Relaxed crystal structures

AlOBr (Pmmn), relaxed in r2SCAN+rVV10:
{"group": "Pmmn", "origin": 1, "cell": {"a": 3.606, "b": 3.28, "c": 8.313}, "sites": [["Al", "2b", 0, 0.5, 0.0979], ["O", "2a", 0, 0, 0.9581], ["Br", "2a", 0, 0, 0.3181]]}

YAlO3 (R-3c), relaxed in r2SCAN+rVV10:
{"group": "R-3c", "cell": {"a": 5.249, "c": 12.602}, "sites": [["Y", "6a", 0, 0, 0.25], ["Al", "6b", 0, 0, 0], ["O", "18e", 0.573, 0, 0.25]]}

AlOBr (Pca21), relaxed in r2SCAN+rVV10:
{"group": "Pca2_1", "cell": {"a": 5.571, "b": 8.643, "c": 4.956}, "sites": [["Al", "4a", 0.0914, 0.0911, 0], ["O", "4a", 0.1278, 0.0353, 0.3456], ["Br", "4a", 0.0047, 0.6663, 0.3928]]}

AlOBr (Pmmn), relaxed in r2SCAN:
{"group": "Pmmn", "origin": 1, "cell": {"a": 3.615, "b": 3.287, "c": 8.599}, "sites": [["Al", "2b", 0, 0.5, 0.0946], ["O", "2a", 0, 0, 0.9597], ["Br", "2a", 0, 0, 0.3078]]}

ScAlO3 (R3c), relaxed in r2SCAN+rVV10:
{"group": "R3c", "cell": {"a": 5.061, "c": 13.099}, "sites": [["Sc", "6a", 0, 0, 0.29], ["Al", "6a", 0, 0, 0.0075], ["O", "18b", 0.0628, 0.3471, 0.0785]]}

AlOBr (Iba2), relaxed in r2SCAN+rVV10:
{"group": "Iba2", "cell": {"a": 5.57, "b": 17.303, "c": 4.955}, "sites": [["Al", "8c", 0.8413, 0.7955, 0], ["O", "8c", 0.8779, 0.7676, 0.3456], ["Br", "8c", 0.7541, 0.5833, 0.3926]]}

AlOBr (P21/c), relaxed in r2SCAN+rVV10:
{"group": "P2_1/c", "cell": {"a": 8.497, "b": 5.401, "c": 5.479, "beta": 86.47}, "sites": [["Al", "4e", 0.1002, 0.0994, 0.1497], ["O", "4e", 0.0403, 0.154, 0.8444], ["Br", "4e", 0.3338, 0.9795, 0.278]]}
